Relaxed crystal structures

V5S4 (I4/m), relaxed in PBEsol:
{"group": "I4/m", "cell": {"a": 8.858, "c": 3.113}, "sites": [["V", "2a", 0, 0, 0], ["V", "8h", 0.2991, 0.3788, 0], ["S", "8h", 0.0622, 0.2726, 0]]}

Ta5Se4 (I4/m), relaxed in r2SCAN:
{"group": "I4/m", "cell": {"a": 9.924, "c": 3.384}, "sites": [["Ta", "2a", 0, 0, 0], ["Ta", "8h", 0.3044, 0.3715, 0], ["Se", "8h", 0.0563, 0.2858, 0]]}
